Relaxed structures from a DFT study of hexafluoroacetylacetone (enol) adsorbed on Ge(100)-(2×1), with one Cl on each dimer atom

They can include metastable forms and reference structures, such as a clean host or a free molecule. Learned potentials proposed many of the starting structures, and made any amorphous part.

A slab (C5Cl8F6Ge56H18O2), relaxed in r2SCAN+rVV10 with the first 32 atoms held:
95
Lattice="11.3135 0 0 0 11.3135 0 0 0 32" pbc="T T F"
H 3.676 0.848 5.005
H 9.331 0.846 5
H 4.809 1.98 5.005
H 10.467 1.982 5
H 0.846 3.675 5
H 6.505 3.676 5.005
H 1.982 4.811 5
H 7.637 4.809 5.005
H 3.675 6.503 5
H 9.333 6.505 5.005
H 4.811 7.639 5
H 10.465 7.637 5.005
H 0.848 9.333 5.005
H 6.503 9.331 5
H 1.98 10.465 5.005
H 7.639 10.467 5
Ge 2.828 0 5.937
Ge 8.485 0 5.937
Ge 0 2.828 5.937
Ge 5.657 2.828 5.937
Ge 2.828 5.657 5.937
Ge 8.485 5.657 5.937
Ge 0 8.485 5.937
Ge 5.657 8.485 5.937
Ge 1.414 1.414 7.351
Ge 7.071 1.414 7.351
Ge 4.243 4.243 7.351
Ge 9.899 4.243 7.351
Ge 1.414 7.071 7.351
Ge 7.071 7.071 7.351
Ge 4.243 9.899 7.351
Ge 9.899 9.899 7.351
Ge 11.294 0.019 8.756
Ge 2.811 2.846 8.758
Ge 8.505 2.808 8.757
Ge 0.019 5.637 8.758
Ge 5.638 5.676 8.756
Ge 2.848 8.465 8.757
Ge 8.465 8.505 8.758
Ge 5.676 11.294 8.758
Ge 4.243 1.413 10.096
Ge 7.068 4.24 10.091
Ge 9.898 7.07 10.093
Ge 1.415 9.9 10.091
Ge 9.899 1.411 10.242
Ge 1.415 4.24 10.242
Ge 4.244 7.07 10.241
Ge 7.071 9.899 10.245
Ge 5.659 2.827 11.47
Ge 8.48 5.655 11.463
Ge 11.312 8.487 11.464
Ge 2.828 11.31 11.469
Ge 8.486 -0.001 11.7
Ge 0.001 2.823 11.694
Ge 2.831 5.653 11.693
Ge 5.656 8.484 11.697
Ge 1.476 1.346 13.011
Ge 7.009 1.476 13.015
Ge 4.305 4.177 13.011
Ge 9.831 4.299 12.998
Ge 7.132 7.005 13.01
Ge 1.356 7.136 12.997
Ge 9.965 9.836 13.012
Ge 4.179 9.959 13.011
Ge 10.792 6.176 14.232
Ge 5.133 0.52 14.264
Ge 3.348 2.304 14.263
Ge 7.965 3.352 14.268
Ge 6.176 5.133 14.267
Ge 9.009 7.958 14.258
Ge 2.307 9 14.265
Ge 0.525 10.786 14.269
Cl 2.823 2.823 16.281
Cl 8.508 2.844 16.288
Cl 11.309 5.641 16.257
Cl 5.647 5.657 16.286
Cl 2.824 8.451 16.277
Cl 8.504 8.459 16.287
Cl 0.013 11.303 16.29
Cl 5.652 11.311 16.284
F 0.054 2.534 18.322
F 11.195 8.476 18.369
H 2.569 5.086 19.024
O 2.093 4.195 19.091
O 2.494 6.68 19.072
C 0.845 4.49 19.346
C 1.293 6.832 19.312
C 11.274 3.26 19.442
C 0.725 8.262 19.394
F 1.681 9.178 19.356
C 0.369 5.758 19.493
F 9.992 3.595 19.62
H 10.638 5.941 19.689
F 0.34 2.49 20.469
F 0.026 8.418 20.533

A slab (C5Cl8F6Ge56H18O2), relaxed in r2SCAN+rVV10 with the first 32 atoms held:
95
Lattice="11.3135 0 0 0 11.3135 0 0 0 32" pbc="T T F"
H 3.676 0.848 5.005
H 9.331 0.846 5
H 4.809 1.98 5.005
H 10.467 1.982 5
H 0.846 3.675 5
H 6.505 3.676 5.005
H 1.982 4.811 5
H 7.637 4.809 5.005
H 3.675 6.503 5
H 9.333 6.505 5.005
H 4.811 7.639 5
H 10.465 7.637 5.005
H 0.848 9.333 5.005
H 6.503 9.331 5
H 1.98 10.465 5.005
H 7.639 10.467 5
Ge 2.828 0 5.937
Ge 8.485 0 5.937
Ge 0 2.828 5.937
Ge 5.657 2.828 5.937
Ge 2.828 5.657 5.937
Ge 8.485 5.657 5.937
Ge 0 8.485 5.937
Ge 5.657 8.485 5.937
Ge 1.414 1.414 7.351
Ge 7.071 1.414 7.351
Ge 4.243 4.243 7.351
Ge 9.899 4.243 7.351
Ge 1.414 7.071 7.351
Ge 7.071 7.071 7.351
Ge 4.243 9.899 7.351
Ge 9.899 9.899 7.351
Ge 11.293 0.02 8.757
Ge 2.809 2.848 8.756
Ge 8.504 2.809 8.758
Ge 0.019 5.637 8.758
Ge 5.638 5.676 8.758
Ge 2.847 8.466 8.758
Ge 8.465 8.505 8.756
Ge 5.676 11.295 8.758
Ge 4.243 1.417 10.093
Ge 7.071 4.242 10.094
Ge 9.897 7.071 10.091
Ge 1.413 9.901 10.094
Ge 9.9 1.415 10.243
Ge 1.415 4.241 10.242
Ge 4.242 7.071 10.242
Ge 7.073 9.9 10.241
Ge 2.827 0.005 11.466
Ge 5.656 2.83 11.469
Ge 8.486 5.657 11.467
Ge 11.308 8.487 11.464
Ge 8.485 0.001 11.698
Ge 0 2.829 11.698
Ge 2.83 5.654 11.694
Ge 5.66 8.484 11.693
Ge 1.479 1.355 13.015
Ge 7.008 1.478 13.01
Ge 4.305 4.18 13.013
Ge 9.837 4.307 13.009
Ge 7.133 7.006 13.008
Ge 1.347 7.131 12.997
Ge 9.961 9.836 13.012
Ge 4.187 9.968 12.999
Ge 2.308 9.007 14.233
Ge 5.136 0.523 14.264
Ge 3.353 2.308 14.27
Ge 7.963 3.352 14.262
Ge 6.179 5.136 14.266
Ge 10.791 6.181 14.262
Ge 9.004 7.962 14.264
Ge 0.526 10.789 14.262
Cl 2.848 2.844 16.288
Cl 8.488 2.826 16.28
Cl 0.007 5.663 16.281
Cl 5.691 5.667 16.29
Cl 2.82 8.466 16.258
Cl 8.484 8.479 16.288
Cl 0.04 11.28 16.299
Cl 5.641 11.295 16.282
F 2.945 0.134 18.38
F 2.515 5.537 18.371
O 5.238 7.204 19.094
H 5.365 8.795 19.075
O 4.919 9.7 19.15
F 4.332 4.733 19.241
C 4.028 7.09 19.311
C 3.413 5.679 19.364
C 3.658 9.444 19.375
C 3.137 8.189 19.492
C 2.812 10.7 19.48
F 1.518 10.401 19.633
H 2.083 8.04 19.666
F 3.199 0.12 20.531
F 2.762 5.499 20.527

A slab (C5Cl8F6Ge56H18O2), relaxed in r2SCAN+rVV10 with the first 32 atoms held:
95
Lattice="11.3135 0 0 0 11.3135 0 0 0 32" pbc="T T F"
H 3.676 0.848 5.005
H 9.331 0.846 5
H 4.809 1.98 5.005
H 10.467 1.982 5
H 0.846 3.675 5
H 6.505 3.676 5.005
H 1.982 4.811 5
H 7.637 4.809 5.005
H 3.675 6.503 5
H 9.333 6.505 5.005
H 4.811 7.639 5
H 10.465 7.637 5.005
H 0.848 9.333 5.005
H 6.503 9.331 5
H 1.98 10.465 5.005
H 7.639 10.467 5
Ge 2.828 0 5.937
Ge 8.485 0 5.937
Ge 0 2.828 5.937
Ge 5.657 2.828 5.937
Ge 2.828 5.657 5.937
Ge 8.485 5.657 5.937
Ge 0 8.485 5.937
Ge 5.657 8.485 5.937
Ge 1.414 1.414 7.351
Ge 7.071 1.414 7.351
Ge 4.243 4.243 7.351
Ge 9.899 4.243 7.351
Ge 1.414 7.071 7.351
Ge 7.071 7.071 7.351
Ge 4.243 9.899 7.351
Ge 9.899 9.899 7.351
Ge 11.294 0.019 8.757
Ge 2.81 2.847 8.758
Ge 8.505 2.809 8.756
Ge 0.02 5.637 8.757
Ge 5.638 5.676 8.758
Ge 2.849 8.466 8.756
Ge 8.465 8.505 8.758
Ge 5.675 11.295 8.758
Ge 4.243 1.414 10.097
Ge 7.07 4.24 10.092
Ge 9.9 7.07 10.092
Ge 1.418 9.901 10.091
Ge 9.9 1.416 10.241
Ge 1.416 4.243 10.243
Ge 4.242 7.071 10.242
Ge 7.07 9.901 10.242
Ge 2.83 -0.001 11.472
Ge 5.658 2.829 11.471
Ge 8.486 5.653 11.463
Ge 0.004 8.485 11.46
Ge 8.483 0.005 11.693
Ge 0.001 2.829 11.697
Ge 2.83 5.656 11.698
Ge 5.654 8.487 11.695
Ge 1.479 1.353 13.012
Ge 7.01 1.48 13.014
Ge 4.308 4.181 13.014
Ge 9.836 4.305 13.008
Ge 7.13 7.005 12.998
Ge 1.353 7.136 13.006
Ge 9.967 9.843 12.993
Ge 4.181 9.962 13.017
Ge 9.01 7.965 14.229
Ge 5.138 0.523 14.27
Ge 3.352 2.307 14.267
Ge 7.967 3.352 14.269
Ge 6.183 5.137 14.265
Ge 10.79 6.183 14.254
Ge 2.302 9.009 14.265
Ge 0.52 10.793 14.26
Cl 5.67 0.006 16.29
Cl 2.821 2.829 16.284
Cl 8.495 2.835 16.286
Cl 5.664 5.669 16.283
Cl 11.291 5.699 16.287
Cl 2.799 8.491 16.293
Cl 8.486 8.489 16.254
Cl 11.295 11.288 16.281
F 8.547 0.24 18.322
F 8.386 5.653 18.403
O 11.013 7.459 19.236
H 11.057 9.061 19.205
O 10.556 9.938 19.244
F 10.226 4.94 19.306
C 9.257 5.839 19.411
C 9.801 7.281 19.38
C 9.3 9.612 19.4
C 8.383 10.821 19.43
C 8.842 8.333 19.502
F 7.099 10.457 19.505
H 7.79 8.126 19.617
F 8.662 0.284 20.484
F 8.595 5.624 20.563

A slab (C5Cl8F6Ge56H18O2), relaxed in r2SCAN+rVV10 with the first 32 atoms held:
95
Lattice="11.3135 0 0 0 11.3135 0 0 0 32" pbc="T T F"
H 3.676 0.848 5.005
H 9.331 0.846 5
H 4.809 1.98 5.005
H 10.467 1.982 5
H 0.846 3.675 5
H 6.505 3.676 5.005
H 1.982 4.811 5
H 7.637 4.809 5.005
H 3.675 6.503 5
H 9.333 6.505 5.005
H 4.811 7.639 5
H 10.465 7.637 5.005
H 0.848 9.333 5.005
H 6.503 9.331 5
H 1.98 10.465 5.005
H 7.639 10.467 5
Ge 2.828 0 5.937
Ge 8.485 0 5.937
Ge 0 2.828 5.937
Ge 5.657 2.828 5.937
Ge 2.828 5.657 5.937
Ge 8.485 5.657 5.937
Ge 0 8.485 5.937
Ge 5.657 8.485 5.937
Ge 1.414 1.414 7.351
Ge 7.071 1.414 7.351
Ge 4.243 4.243 7.351
Ge 9.899 4.243 7.351
Ge 1.414 7.071 7.351
Ge 7.071 7.071 7.351
Ge 4.243 9.899 7.351
Ge 9.899 9.899 7.351
Ge 11.294 0.019 8.758
Ge 2.809 2.848 8.758
Ge 8.504 2.809 8.756
Ge 0.02 5.637 8.757
Ge 5.637 5.676 8.758
Ge 2.848 8.466 8.756
Ge 8.465 8.505 8.758
Ge 5.675 11.296 8.758
Ge 4.243 1.415 10.097
Ge 7.069 4.239 10.092
Ge 9.9 7.071 10.092
Ge 1.416 9.9 10.092
Ge 9.899 1.416 10.242
Ge 1.414 4.243 10.243
Ge 4.24 7.071 10.242
Ge 7.069 9.901 10.242
Ge 2.828 -0.001 11.47
Ge 5.657 2.828 11.472
Ge 8.486 5.653 11.461
Ge 0.003 8.485 11.464
Ge 8.482 0.005 11.695
Ge -0.001 2.828 11.698
Ge 2.827 5.657 11.698
Ge 5.651 8.488 11.693
Ge 1.476 1.351 13.011
Ge 7.007 1.478 13.017
Ge 4.303 4.18 13.012
Ge 9.835 4.306 13.01
Ge 7.127 7.004 12.993
Ge 1.351 7.136 13.011
Ge 9.964 9.841 12.998
Ge 4.176 9.962 13.015
Ge 9.003 7.963 14.229
Ge 5.133 0.521 14.27
Ge 3.349 2.306 14.267
Ge 7.96 3.357 14.266
Ge 6.177 5.14 14.261
Ge 10.786 6.183 14.258
Ge 2.302 9.006 14.27
Ge 0.518 10.791 14.263
Cl 11.297 0.006 16.278
Cl 2.824 2.838 16.283
Cl 8.476 2.858 16.295
Cl 5.681 5.681 16.281
Cl 11.266 5.691 16.294
Cl 2.815 8.482 16.289
Cl 8.474 8.488 16.253
Cl 5.649 11.307 16.291
F 5.373 8.501 18.337
F 11.278 8.676 18.379
H 7.885 6.005 19.201
O 9.487 6.062 19.23
O 7.004 6.5 19.245
F 0.686 6.864 19.328
C 9.655 7.275 19.38
C 7.32 7.757 19.408
C 11.094 7.83 19.407
C 6.104 8.664 19.446
C 8.596 8.225 19.509
F 6.457 9.951 19.53
H 8.794 9.278 19.629
F 5.331 8.37 20.498
F 11.3 8.52 20.543

A slab (C5Cl8F6Ge56H18O2), relaxed in r2SCAN+rVV10 with the first 32 atoms held:
95
Lattice="11.3135 0 0 0 11.3135 0 0 0 32" pbc="T T F"
H 3.676 0.848 5.005
H 9.331 0.846 5
H 4.809 1.98 5.005
H 10.467 1.982 5
H 0.846 3.675 5
H 6.505 3.676 5.005
H 1.982 4.811 5
H 7.637 4.809 5.005
H 3.675 6.503 5
H 9.333 6.505 5.005
H 4.811 7.639 5
H 10.465 7.637 5.005
H 0.848 9.333 5.005
H 6.503 9.331 5
H 1.98 10.465 5.005
H 7.639 10.467 5
Ge 2.828 0 5.937
Ge 8.485 0 5.937
Ge 0 2.828 5.937
Ge 5.657 2.828 5.937
Ge 2.828 5.657 5.937
Ge 8.485 5.657 5.937
Ge 0 8.485 5.937
Ge 5.657 8.485 5.937
Ge 1.414 1.414 7.351
Ge 7.071 1.414 7.351
Ge 4.243 4.243 7.351
Ge 9.899 4.243 7.351
Ge 1.414 7.071 7.351
Ge 7.071 7.071 7.351
Ge 4.243 9.899 7.351
Ge 9.899 9.899 7.351
Ge 11.294 0.019 8.756
Ge 2.81 2.847 8.759
Ge 8.505 2.809 8.758
Ge 0.018 5.638 8.758
Ge 5.638 5.676 8.757
Ge 2.85 8.465 8.756
Ge 8.466 8.504 8.76
Ge 5.677 11.293 8.757
Ge 4.243 1.41 10.094
Ge 7.07 4.242 10.094
Ge 9.899 7.07 10.097
Ge 1.417 9.901 10.089
Ge 9.9 1.414 10.241
Ge 1.413 4.242 10.242
Ge 4.245 7.071 10.242
Ge 7.07 9.9 10.245
Ge 5.66 2.822 11.467
Ge 8.481 5.656 11.471
Ge 0.007 8.486 11.462
Ge 2.828 11.311 11.47
Ge 8.487 0.002 11.698
Ge 0 2.826 11.697
Ge 2.829 5.659 11.692
Ge 5.654 8.488 11.7
Ge 1.479 1.35 13.011
Ge 7.009 1.475 13.019
Ge 4.301 4.173 12.998
Ge 9.838 4.305 13.009
Ge 7.137 7.018 13.016
Ge 1.358 7.138 13.005
Ge 9.97 9.838 13
Ge 4.175 9.96 13.017
Ge 6.177 5.128 14.238
Ge 9.031 7.96 14.25
Ge 5.135 0.518 14.27
Ge 3.351 2.305 14.268
Ge 7.965 3.353 14.27
Ge 10.806 6.172 14.254
Ge 2.303 9.007 14.277
Ge 0.521 10.793 14.267
Cl 11.3 0.011 16.277
Cl 2.825 2.83 16.284
Cl 8.446 2.893 16.316
Cl 5.559 5.628 16.262
Cl 11.307 5.669 16.27
Cl 2.805 8.487 16.301
Cl 8.554 8.497 16.278
Cl 5.66 11.295 16.285
H 7.199 5.48 18.093
F 6.165 8.142 18.352
O 8.055 5.745 18.467
F 11.224 9.209 18.931
O 10.766 5.992 19.205
C 7.941 6.835 19.212
C 6.531 7.376 19.395
F 5.654 6.355 19.461
C 10.371 7.079 19.555
C 8.991 7.492 19.743
F 1.337 7.776 19.713
C 0.089 8.21 19.821
H 8.792 8.401 20.293
F 6.409 8.107 20.5
F 11.237 8.734 21.051
